Relaxed structures from a DFT study of Mn on Ga's site at the As core of the 90° Shockley partial in GaAs (F-43m)

They can include metastable forms and reference structures, such as a clean host or a free molecule. Learned potentials proposed many of the starting structures, and made any amorphous part.

The defect in the dipole's cell (As288Ga287Mn, charge -1, net moment 5 μB), relaxed in r2SCAN:
576
Lattice="19.6274 -19.6999 0.0151 21.968 19.6999 -0.0305 0 0 16.0337" pbc="T T T"
Ga 22.721 -15.997 0.009
As 22.624 -13.54 0.006
Ga 18.004 -12.707 0.008
As 10.984 -10.237 0.016
As 17.971 -10.246 0.006
Ga 20.29 -9.433 0.005
As 20.323 -6.975 0.006
As 27.202 -6.993 0.001
Ga 22.64 -6.153 0.003
Ga 29.506 -6.197 0.02
Ga 8.594 -6.112 0.015
As 36.215 -3.79 -0.006
As 8.501 -3.656 0.015
As 22.758 -3.694 0
As 29.566 -3.748 0.02
Ga 3.807 -2.865 0.013
Ga 18.19 -2.866 0.001
Ga 25.078 -2.865 -0.004
As 18.533 -0.423 0.001
Ga 1.101 0.415 0.021
As 35.448 2.843 0.002
As 21.149 2.869 -0.003
As 14.362 3 -0.009
Ga 23.484 3.702 -0.003
Ga 37.755 3.715 -0.019
Ga 16.645 3.75 0.001
As 30.607 6.126 0.015
As 16.714 6.185 0.007
As 23.59 6.159 -0.002
Ga 19.008 6.99 -0.001
Ga 25.922 6.97 0.003
Ga 32.944 6.975 -0.006
As 12.133 9.411 -0.01
As 19.025 9.437 0.004
As 25.951 9.434 -0.002
Ga 14.427 10.213 0.031
Ga 21.322 10.264 -0.006
Ga 28.275 10.264 0.008
As 21.279 12.719 -0.009
As 28.246 12.728 -0.008
Ga 16.68 13.47 -0.007
Ga 23.582 13.543 -0.013
As 23.47 15.998 -0.022
Ga 18.836 16.802 -0.019
As 3.444 -0.414 0.077
Ga 7.907 0.399 0.057
Ga 30.63 3.642 0.094
As 14.396 12.653 0.077
Ga 31.871 -2.966 0.212
Ga 13.887 0.619 0.269
As 32.369 -0.582 0.721
Ga 11.643 0.61 1.302
As 34.693 -0.61 1.716
Ga 12.178 -6.044 1.942
As 12.24 -3.563 1.851
Ga 24.329 0.419 1.935
As 10.972 2.931 1.895
Ga 8.705 7.011 1.945
As 16.979 -16.814 2.007
Ga 19.282 -15.986 2.013
As 19.169 -13.533 2.01
As 26.047 -13.507 1.988
Ga 14.488 -12.715 2.012
Ga 21.474 -12.718 2.009
As 21.437 -10.263 2.007
As 28.307 -10.259 1.99
As 14.477 -10.239 2.007
Ga 30.616 -9.503 2.004
Ga 9.819 -9.382 2.027
Ga 16.809 -9.42 2.013
Ga 23.738 -9.439 2.007
As 30.602 -7.078 2.013
As 16.843 -6.955 2.018
As 23.761 -6.991 2.006
As 9.829 -6.89 2.014
Ga 26.064 -6.188 2.002
Ga 19.179 -6.148 2.012
As 5.022 -3.668 2.025
As 19.305 -3.689 2.017
As 26.145 -3.741 1.998
Ga 35.079 -3.022 2.01
Ga 21.642 -2.857 2.003
Ga 28.437 -2.941 2.009
Ga 14.684 -2.805 1.979
As 28.834 -0.539 1.955
As 21.97 -0.41 1.985
Ga 17.502 0.411 2.032
Ga 39.261 0.431 1.972
As 4.238 2.872 1.998
As 17.721 2.869 2.005
As 24.652 2.867 1.987
Ga 34.158 3.64 1.999
Ga 20.026 3.696 2.004
Ga 27.036 3.655 1.997
Ga 6.493 3.753 1.96
Ga 13.214 3.82 1.969
As 27.1 6.131 2
As 34.13 6.125 1.988
As 13.272 6.238 2.002
As 20.133 6.152 2.003
Ga 29.448 6.946 2.036
Ga 15.576 6.985 2.011
Ga 22.442 6.984 2.002
As 15.581 9.42 2.026
As 22.475 9.443 2.001
As 29.466 9.436 2.011
Ga 17.87 10.243 2.008
Ga 24.79 10.269 2
As 17.828 12.69 2.007
As 24.761 12.731 1.995
Ga 20.112 13.526 1.996
Ga 27.078 13.571 2
As 19.998 15.979 1.983
Ga 22.278 16.817 1.979
As 21.95 19.274 1.983
Ga 32.878 -6.269 2.121
Ga 7.343 -2.789 2.062
As 15.211 -0.397 2.06
Ga 4.646 0.423 2.064
As 31.801 2.817 2.088
As 7.029 -0.337 2.202
As 32.821 -3.838 2.257
Mn 31.055 0.464 2.577
As 11.755 -0.359 3.632
Ga 11.19 -2.747 3.912
As 38.054 -0.424 3.911
Ga 27.666 0.368 3.873
Ga 35.654 0.415 3.85
Ga 9.86 3.801 3.924
As 9.848 6.232 3.942
As 20.438 -16.824 4.015
Ga 22.73 -15.996 4.019
As 15.678 -13.539 4.011
As 22.618 -13.546 4.013
Ga 17.999 -12.718 4.013
Ga 24.91 -12.724 4.007
As 10.984 -10.25 4.025
As 17.972 -10.258 4.012
As 24.864 -10.279 4.008
Ga 27.16 -9.48 3.999
Ga 13.307 -9.379 4.004
Ga 20.29 -9.441 4.011
As 20.325 -6.984 4.011
As 27.155 -7.05 4.008
As 13.324 -6.89 3.982
Ga 29.463 -6.327 4.017
Ga 22.638 -6.156 4.008
Ga 15.681 -6.104 4.02
Ga 8.673 -5.997 4.026
As 29.44 -3.919 4.006
As 36.226 -3.763 4.027
As 22.754 -3.701 4.005
As 15.777 -3.639 4.03
As 8.698 -3.489 4.03
Ga 3.781 -2.877 4.017
Ga 25.069 -2.878 3.998
Ga 18.16 -2.847 4.018
As 3.44 -0.422 4.016
As 25.347 -0.428 3.974
Ga 1.121 0.42 3.992
Ga 14.055 0.397 4.047
Ga 20.873 0.419 4.023
As 28.187 2.803 4.011
As 14.288 2.87 3.957
As 21.162 2.87 4.004
As 35.411 2.867 3.98
As 7.575 2.998 3.989
Ga 16.584 3.683 4.002
Ga 23.499 3.697 3.993
Ga 37.746 3.699 3.974
As 16.684 6.138 4.012
As 23.604 6.161 3.999
Ga 12.138 7.017 4.003
Ga 18.984 6.96 4.006
Ga 25.937 6.981 3.999
Ga 32.945 6.956 4.001
As 12.129 9.443 4.011
As 19.012 9.413 4.007
As 25.974 9.454 3.999
Ga 14.437 10.2 4.036
Ga 21.309 10.25 4.004
Ga 28.304 10.303 4.007
As 21.27 12.706 3.999
As 28.306 12.788 3.997
Ga 16.681 13.487 4.018
Ga 23.571 13.532 3.995
As 23.452 15.986 3.985
Ga 18.839 16.825 3.977
As 18.523 -0.405 4.076
Ga 30.627 3.602 4.08
As 30.606 6.101 4.068
As 14.416 12.628 4.075
Ga 31.636 -3.014 4.289
Ga 8.07 0.608 4.288
As 31.09 -0.644 4.875
Ga 10.309 0.6 5.326
As 28.791 -0.644 5.797
As 34.754 -0.478 5.918
Ga 39.24 0.418 5.919
As 10.943 2.923 5.905
As 16.958 -16.824 6.011
Ga 19.269 -15.998 6.017
As 19.161 -13.542 6.02
As 26.045 -13.506 6.025
Ga 14.507 -12.701 6.014
Ga 21.468 -12.726 6.02
As 21.429 -10.27 6.018
As 28.309 -10.263 6.003
As 14.484 -10.232 6.004
Ga 30.61 -9.484 6.032
Ga 9.818 -9.387 6.028
Ga 16.815 -9.423 6.014
Ga 23.73 -9.449 6.011
As 30.603 -7.057 6.041
As 16.853 -6.963 6.01
As 23.748 -7.001 6.015
As 9.827 -6.896 6.028
Ga 19.186 -6.152 6.014
Ga 26.052 -6.212 6.013
Ga 12.174 -6.047 6.007
As 26.107 -3.771 6.016
As 4.997 -3.698 6.013
As 19.313 -3.697 6.01
As 12.227 -3.56 6.005
Ga 28.403 -3.046 5.999
Ga 21.65 -2.865 6.011
Ga 35.069 -2.939 6.015
Ga 7.303 -2.809 6.012
As 21.986 -0.419 6.019
Ga 24.307 0.432 5.995
As 4.234 2.876 6.011
As 17.7 2.865 6.012
As 24.636 2.877 6.004
Ga 13.234 3.713 5.97
Ga 20.02 3.685 6.004
Ga 27.005 3.68 5.984
Ga 34.233 3.685 6.029
Ga 6.499 3.754 6.018
As 20.127 6.145 6.009
As 27.088 6.148 6.009
As 13.259 6.162 5.991
As 34.155 6.153 6.005
Ga 8.71 7 5.964
Ga 15.556 6.959 6.017
Ga 22.44 6.972 6.002
Ga 29.429 6.973 6.04
As 15.574 9.401 6.037
As 22.471 9.432 6.005
As 29.459 9.453 6.02
Ga 17.868 10.221 6.011
Ga 24.787 10.254 6.003
As 17.836 12.667 6.008
As 24.751 12.714 5.997
Ga 20.113 13.53 6
Ga 27.065 13.548 5.995
As 19.999 15.988 5.985
Ga 22.282 16.826 5.987
As 21.969 19.285 5.962
Ga 32.901 -6.298 6.098
Ga 14.639 -2.778 6.057
As 6.748 -0.4 6.093
Ga 4.468 0.414 6.053
Ga 17.326 0.42 6.072
As 31.915 2.813 6.144
As 32.866 -3.872 6.18
As 14.931 -0.329 6.197
Ga 32.521 0.416 6.5
As 10.197 -0.386 7.636
Ga 10.812 -2.772 7.912
As 25.492 -0.424 7.948
Ga 27.885 0.401 7.908
Ga 35.92 0.385 7.87
Ga 9.874 3.77 7.925
As 20.431 -16.825 8.024
Ga 22.722 -15.997 8.025
As 15.679 -13.532 8.023
As 22.624 -13.54 8.023
Ga 18 -12.711 8.026
Ga 24.907 -12.681 8.017
As 10.98 -10.25 8.035
As 17.968 -10.25 8.024
As 24.879 -10.238 8.017
Ga 13.313 -9.414 8.012
Ga 20.288 -9.435 8.023
Ga 27.184 -9.439 8.007
As 20.321 -6.976 8.024
As 27.202 -6.992 8.018
As 13.353 -6.94 7.989
Ga 22.639 -6.154 8.021
Ga 29.508 -6.203 8.039
Ga 8.593 -6.112 8.032
Ga 15.702 -6.138 8.017
As 36.223 -3.794 8.003
As 8.501 -3.656 8.032
As 15.829 -3.682 8.012
As 22.757 -3.694 8.022
As 29.563 -3.748 8.035
Ga 3.806 -2.865 8.028
Ga 18.189 -2.867 8.018
Ga 25.076 -2.866 8.015
As 18.534 -0.423 8.018
As 38.221 -0.437 7.96
Ga 1.103 0.415 8.033
Ga 20.855 0.42 8.002
As 28.19 2.845 7.983
As 35.446 2.824 8.014
As 7.631 2.879 7.998
As 21.15 2.869 8.012
As 14.362 3 8.008
Ga 23.486 3.702 8.006
Ga 37.754 3.708 8.001
Ga 16.645 3.75 8.017
As 30.603 6.103 8.042
As 9.842 6.203 7.962
As 16.713 6.185 8.022
As 23.589 6.159 8.013
Ga 12.14 6.978 7.993
Ga 19.008 6.99 8.014
Ga 25.921 6.967 8.014
Ga 32.94 6.957 8.01
As 12.134 9.407 8.005
As 19.024 9.436 8.019
As 25.95 9.432 8.013
Ga 14.432 10.2 8.046
Ga 21.322 10.263 8.009
Ga 28.274 10.262 8.024
As 21.279 12.719 8.005
As 28.245 12.727 8.009
Ga 16.685 13.464 8.007
Ga 23.582 13.542 8.003
As 23.47 15.998 7.992
Ga 18.844 16.798 7.994
As 3.445 -0.415 8.091
Ga 7.907 0.398 8.073
Ga 30.594 3.614 8.088
As 14.405 12.636 8.09
Ga 31.877 -3.019 8.236
Ga 13.887 0.618 8.285
As 32.443 -0.633 8.773
Ga 11.643 0.609 9.318
As 34.738 -0.62 9.766
As 12.239 -3.565 9.868
As 10.972 2.931 9.912
As 16.983 -16.816 10.024
Ga 19.287 -15.986 10.029
As 19.171 -13.533 10.027
As 26.047 -13.507 10.005
Ga 14.47 -12.745 10.03
Ga 21.477 -12.715 10.025
As 14.465 -10.261 10.024
As 21.44 -10.26 10.023
As 28.307 -10.26 10.007
Ga 30.617 -9.511 10.02
Ga 9.817 -9.387 10.043
Ga 16.8 -9.433 10.03
Ga 23.742 -9.434 10.024
As 30.606 -7.085 10.029
As 16.838 -6.964 10.035
As 23.769 -6.982 10.023
As 9.827 -6.894 10.031
Ga 19.175 -6.152 10.03
Ga 26.075 -6.175 10.02
Ga 12.177 -6.047 9.958
As 5.021 -3.668 10.041
As 19.302 -3.692 10.035
As 26.165 -3.719 10.018
Ga 35.107 -3.041 10.029
Ga 21.639 -2.859 10.022
Ga 28.472 -2.936 10.035
Ga 14.682 -2.807 9.995
As 28.788 -0.479 9.974
As 21.967 -0.411 10.006
Ga 17.5 0.412 10.048
Ga 24.323 0.423 9.955
Ga 39.271 0.43 9.981
As 4.239 2.871 10.014
As 17.722 2.869 10.021
As 24.643 2.87 10.005
Ga 34.154 3.568 10.02
Ga 20.027 3.697 10.02
Ga 27.02 3.663 10.014
Ga 6.493 3.752 9.976
Ga 13.215 3.819 9.986
As 27.093 6.135 10.016
As 34.101 6.073 10.007
As 13.273 6.236 10.019
As 20.132 6.153 10.02
Ga 8.705 7.009 9.962
Ga 15.578 6.981 10.028
Ga 22.442 6.984 10.018
As 15.584 9.415 10.045
As 22.474 9.443 10.017
As 29.463 9.433 10.028
Ga 17.872 10.24 10.025
Ga 24.79 10.267 10.016
As 17.831 12.687 10.024
As 24.76 12.729 10.011
Ga 20.115 13.523 10.012
Ga 27.077 13.572 10.015
As 20.002 15.976 9.999
Ga 22.281 16.815 9.995
As 21.957 19.272 9.997
Ga 32.891 -6.305 10.136
Ga 7.342 -2.789 10.079
As 15.21 -0.397 10.076
Ga 4.646 0.423 10.08
As 31.707 2.77 10.148
Ga 29.441 6.943 10.053
As 7.029 -0.337 10.218
As 32.854 -3.876 10.262
Ga 31.033 0.392 10.484
As 11.755 -0.359 11.648
Ga 11.189 -2.747 11.928
As 38.084 -0.429 11.928
Ga 27.653 0.397 11.936
Ga 35.704 0.415 11.893
Ga 9.86 3.8 11.941
As 20.441 -16.824 12.032
Ga 22.732 -15.996 12.036
As 15.678 -13.541 12.029
As 22.62 -13.545 12.03
Ga 18 -12.718 12.029
Ga 24.911 -12.723 12.024
As 10.982 -10.258 12.04
As 17.972 -10.258 12.029
As 24.866 -10.277 12.025
Ga 27.162 -9.479 12.016
Ga 13.304 -9.385 12.02
Ga 20.291 -9.44 12.028
As 20.327 -6.983 12.027
As 27.158 -7.046 12.024
As 13.322 -6.895 11.998
Ga 29.468 -6.334 12.032
Ga 22.641 -6.154 12.025
Ga 15.679 -6.107 12.037
Ga 8.672 -5.996 12.041
As 29.458 -3.921 12.024
As 22.759 -3.699 12.021
As 15.775 -3.641 12.046
As 8.697 -3.489 12.046
Ga 3.781 -2.877 12.034
Ga 25.076 -2.876 12.019
Ga 18.157 -2.848 12.035
As 3.441 -0.422 12.032
As 25.348 -0.423 11.994
Ga 1.124 0.42 12.009
Ga 20.868 0.42 12.041
As 28.157 2.824 12.044
As 14.288 2.87 11.974
As 21.161 2.871 12.022
As 35.42 2.858 12.007
As 7.575 2.998 12.005
Ga 16.584 3.683 12.02
Ga 23.497 3.7 12.016
Ga 37.754 3.7 11.99
As 16.684 6.138 12.031
As 9.848 6.231 11.959
As 23.601 6.163 12.018
Ga 32.942 6.946 12.022
Ga 12.139 7.015 12.02
Ga 18.984 6.96 12.023
Ga 25.934 6.981 12.021
As 12.131 9.441 12.028
As 19.012 9.413 12.025
As 25.972 9.454 12.017
Ga 21.31 10.249 12.022
Ga 28.301 10.306 12.022
As 21.27 12.705 12.017
As 28.305 12.79 12.013
Ga 16.688 13.48 12.037
Ga 23.571 13.53 12.012
As 23.452 15.985 12.003
Ga 18.849 16.818 11.997
As 36.237 -3.771 12.053
As 18.519 -0.405 12.093
Ga 14.054 0.397 12.063
As 30.599 6.099 12.085
Ga 14.44 10.192 12.057
As 14.423 12.619 12.099
Ga 30.582 3.608 12.152
Ga 31.668 -3.045 12.266
Ga 8.069 0.608 12.305
As 31.152 -0.641 12.791
Ga 10.308 0.6 13.343
As 28.853 -0.623 13.799
As 34.785 -0.476 13.931
Ga 39.25 0.421 13.944
As 10.943 2.922 13.922
As 16.962 -16.822 14.029
Ga 19.272 -15.996 14.034
As 19.163 -13.54 14.036
As 26.045 -13.505 14.042
Ga 14.508 -12.699 14.033
Ga 21.471 -12.723 14.035
As 21.432 -10.267 14.034
As 28.309 -10.262 14.019
As 14.485 -10.23 14.02
Ga 30.611 -9.484 14.048
Ga 9.818 -9.385 14.042
Ga 16.816 -9.421 14.031
Ga 23.734 -9.444 14.027
As 16.853 -6.962 14.025
As 23.755 -6.995 14.031
As 9.827 -6.894 14.042
Ga 19.187 -6.151 14.03
Ga 26.06 -6.203 14.031
Ga 12.174 -6.046 14.022
As 26.127 -3.758 14.031
As 4.997 -3.698 14.03
As 19.313 -3.696 14.025
As 12.226 -3.56 14.021
Ga 28.429 -3.029 14.015
Ga 21.649 -2.865 14.027
Ga 35.071 -2.939 14.035
Ga 7.303 -2.809 14.029
As 21.984 -0.418 14.034
Ga 24.304 0.434 14.019
As 4.234 2.877 14.029
As 17.7 2.865 14.03
As 24.632 2.879 14.028
Ga 13.234 3.713 13.988
Ga 20.019 3.686 14.023
Ga 26.999 3.683 14.035
Ga 34.234 3.688 14.049
Ga 6.499 3.755 14.035
As 20.127 6.146 14.027
As 13.259 6.162 14.009
As 27.086 6.151 14.032
As 34.156 6.155 14.024
Ga 8.71 7 13.98
Ga 15.556 6.96 14.037
Ga 22.44 6.973 14.023
As 22.471 9.432 14.024
As 29.457 9.46 14.033
Ga 17.868 10.221 14.03
Ga 24.787 10.254 14.021
As 17.837 12.666 14.031
As 24.751 12.715 14.015
Ga 20.113 13.529 14.02
Ga 27.065 13.548 14.012
As 20.001 15.987 14.009
Ga 22.283 16.825 14.007
As 21.975 19.285 13.98
As 30.604 -7.057 14.058
Ga 32.898 -6.287 14.111
Ga 14.638 -2.778 14.073
As 6.748 -0.4 14.11
Ga 4.467 0.414 14.071
Ga 17.323 0.42 14.089
Ga 29.425 6.983 14.059
As 15.574 9.402 14.06
As 32.861 -3.858 14.197
As 14.93 -0.329 14.214
As 31.915 2.815 14.161
Ga 32.556 0.419 14.486
As 10.197 -0.385 15.653
Ga 10.813 -2.772 15.929
Ga 35.921 0.401 15.897
Ga 9.875 3.771 15.942
As 20.43 -16.825 16.042
As 15.685 -13.524 16.041
Ga 24.906 -12.681 16.033
As 24.879 -10.238 16.034
Ga 13.317 -9.406 16.028
Ga 27.183 -9.438 16.023
As 13.355 -6.934 16.005
Ga 15.704 -6.134 16.033
As 15.83 -3.679 16.028
As 25.5 -0.425 15.955
As 38.219 -0.432 15.978
Ga 20.855 0.421 16.019
Ga 27.906 0.387 15.972
As 28.219 2.838 16.01
As 7.631 2.879 16.015
As 9.843 6.204 15.979
Ga 12.14 6.981 16.011
